Relaxed crystal structures

SmMgPt (P-62m), relaxed in PBE:
{"group": "P-62m", "cell": {"a": 7.48, "c": 4.145}, "sites": [["Sm", "3f", 0.4103, 0, 0], ["Mg", "3g", 0.7575, 0, 0.5], ["Pt", "1a", 0, 0, 0], ["Pt", "2d", "1/3", "2/3", 0.5]]}

ErPtIn (P-62m), relaxed in PBE:
{"group": "P-62m", "cell": {"a": 7.657, "c": 3.834}, "sites": [["Er", "3f", 0.4047, 0, 0], ["In", "3g", 0.7377, 0, 0.5], ["Pt", "1a", 0, 0, 0], ["Pt", "2d", "1/3", "2/3", 0.5]]}

ErPtAl (P-62m), relaxed in PBE:
{"group": "P-62m", "cell": {"a": 7.102, "c": 4.023}, "sites": [["Er", "3f", 0.4132, 0, 0], ["Al", "3g", 0.758, 0, 0.5], ["Pt", "1a", 0, 0, 0], ["Pt", "2d", "1/3", "2/3", 0.5]]}

ErPtSi (P-62m), relaxed in PBE:
{"group": "P-62m", "cell": {"a": 6.724, "c": 4.147}, "sites": [["Er", "3f", 0.4248, 0, 0], ["Pt", "3g", 0.7525, 0, 0.5], ["Si", "1a", 0, 0, 0], ["Si", "2d", "1/3", "2/3", 0.5]]}

NdPtSn (Pnma), relaxed in PBE:
{"group": "Pnma", "cell": {"a": 7.478, "b": 4.652, "c": 8.122}, "sites": [["Nd", "4c", 0.0125, 0.25, 0.695], ["Pt", "4c", 0.2891, 0.25, 0.4089], ["Sn", "4c", 0.1766, 0.25, 0.0838]]}

TmPtAl (P-62m), relaxed in PBE:
{"group": "P-62m", "cell": {"a": 6.994, "c": 4.106}, "sites": [["Tm", "3f", 0.4143, 0, 0], ["Al", "3g", 0.7601, 0, 0.5], ["Pt", "1a", 0, 0, 0], ["Pt", "2d", "1/3", "2/3", 0.5]]}

TmPtGa (P-62m), relaxed in PBE:
{"group": "P-62m", "cell": {"a": 7.259, "c": 3.811}, "sites": [["Tm", "3f", 0.4067, 0, 0], ["Ga", "3g", 0.7445, 0, 0.5], ["Pt", "1a", 0, 0, 0], ["Pt", "2d", "1/3", "2/3", 0.5]]}
